Relaxed structures: Y2C3N6

Biaxial strain was applied to Y2C3N6 in the (001) plane. Positive strain is tensile. The atoms and the rest of the lattice relaxed, so that the only stress is the imposed one.

Y2C3N6 (C2/m), -2.4% biaxial strain in the (001) plane, relaxed in r2SCAN (VASP):
{"group": "C2/m", "cell": {"a": 13.95, "b": 3.684, "c": 5.264, "beta": 95.13}, "sites": [["C", "2a", 0, 0, 0], ["C", "4i", 0.1716, 0.5, 0.0969], ["N", "4i", 0.0132, 0, 0.2331], ["N", "4i", 0.1572, 0.5, 0.8674], ["N", "4i", 0.1899, 0.5, 0.3323], ["Y", "4i", 0.134, 0, 0.5718]]}

Y2C3N6 (C2/m), -2.4% biaxial strain in the (001) plane, relaxed in PBEsol (VASP):
{"group": "C2/m", "cell": {"a": 13.782, "b": 3.654, "c": 5.255, "beta": 94.74}, "sites": [["C", "2a", 0, 0, 0], ["C", "4i", 0.1716, 0.5, 0.0975], ["N", "4i", 0.0143, 0, 0.2341], ["N", "4i", 0.1566, 0.5, 0.867], ["N", "4i", 0.1902, 0.5, 0.334], ["Y", "4i", 0.1339, 0, 0.5718]]}

Y2C3N6 (C2/m), -1.2% biaxial strain in the (001) plane, relaxed in r2SCAN (VASP):
{"group": "C2/m", "cell": {"a": 14.121, "b": 3.729, "c": 5.244, "beta": 95.51}, "sites": [["C", "2a", 0, 0, 0], ["C", "4i", 0.1716, 0.5, 0.0957], ["N", "4i", 0.0125, 0, 0.2344], ["N", "4i", 0.1569, 0.5, 0.8647], ["N", "4i", 0.19, 0.5, 0.3322], ["Y", "4i", 0.1341, 0, 0.5711]]}

Y2C3N6 (C2/m), -1.2% biaxial strain in the (001) plane, relaxed in PBEsol (VASP):
{"group": "C2/m", "cell": {"a": 13.951, "b": 3.699, "c": 5.233, "beta": 95.11}, "sites": [["C", "2a", 0, 0, 0], ["C", "4i", 0.1716, 0.5, 0.0964], ["N", "4i", 0.0136, 0, 0.2355], ["N", "4i", 0.1564, 0.5, 0.8644], ["N", "4i", 0.1904, 0.5, 0.3341], ["Y", "4i", 0.1341, 0, 0.5711]]}

Y2C3N6 (C2/m), +1.2% biaxial strain in the (001) plane, relaxed in r2SCAN (VASP):
{"group": "C2/m", "cell": {"a": 14.465, "b": 3.82, "c": 5.207, "beta": 96.35}, "sites": [["C", "2a", 0, 0, 0], ["C", "4i", 0.1716, 0.5, 0.0929], ["N", "4i", 0.0114, 0, 0.2368], ["N", "4i", 0.1561, 0.5, 0.8593], ["N", "4i", 0.1902, 0.5, 0.3316], ["Y", "4i", 0.1342, 0, 0.5698]]}

Y2C3N6 (C2/m), +1.2% biaxial strain in the (001) plane, relaxed in PBEsol (VASP):
{"group": "C2/m", "cell": {"a": 14.29, "b": 3.789, "c": 5.194, "beta": 95.93}, "sites": [["C", "2a", 0, 0, 0], ["C", "4i", 0.1715, 0.5, 0.0938], ["N", "4i", 0.0123, 0, 0.238], ["N", "4i", 0.1556, 0.5, 0.8591], ["N", "4i", 0.1906, 0.5, 0.3337], ["Y", "4i", 0.1342, 0, 0.5699]]}

Y2C3N6 (C2/m), +2.4% biaxial strain in the (001) plane, relaxed in r2SCAN (VASP):
{"group": "C2/m", "cell": {"a": 14.637, "b": 3.865, "c": 5.191, "beta": 96.83}, "sites": [["C", "2a", 0, 0, 0], ["C", "4i", 0.1715, 0.5, 0.0913], ["N", "4i", 0.011, 0, 0.2379], ["N", "4i", 0.1557, 0.5, 0.8563], ["N", "4i", 0.1903, 0.5, 0.331], ["Y", "4i", 0.1342, 0, 0.5693]]}

Y2C3N6 (C2/m), +2.4% biaxial strain in the (001) plane, relaxed in PBEsol (VASP):
{"group": "C2/m", "cell": {"a": 14.46, "b": 3.833, "c": 5.177, "beta": 96.4}, "sites": [["C", "2a", 0, 0, 0], ["C", "4i", 0.1715, 0.5, 0.0923], ["N", "4i", 0.0118, 0, 0.2392], ["N", "4i", 0.1551, 0.5, 0.8562], ["N", "4i", 0.1908, 0.5, 0.3332], ["Y", "4i", 0.1343, 0, 0.5694]]}

Y2C3N6 (C2/m), +2.4% biaxial strain in the (001) plane, other dimensions held, relaxed in r2SCAN (VASP):
{"group": "C2/m", "cell": {"a": 14.636, "b": 3.865, "c": 5.226, "beta": 96.05}, "sites": [["C", "2a", 0, 0, 0], ["C", "4i", 0.1716, 0.5, 0.092], ["N", "4i", 0.0113, 0, 0.2362], ["N", "4i", 0.1558, 0.5, 0.8591], ["N", "4i", 0.1902, 0.5, 0.33], ["Y", "4i", 0.134, 0, 0.569]]}

Y2C3N6 (C2/m), +2.4% biaxial strain in the (001) plane, other dimensions held, relaxed in PBEsol (VASP):
{"group": "C2/m", "cell": {"a": 14.46, "b": 3.833, "c": 5.214, "beta": 95.63}, "sites": [["C", "2a", 0, 0, 0], ["C", "4i", 0.1716, 0.5, 0.0928], ["N", "4i", 0.0121, 0, 0.2374], ["N", "4i", 0.1553, 0.5, 0.8589], ["N", "4i", 0.1907, 0.5, 0.332], ["Y", "4i", 0.1341, 0, 0.569]]}
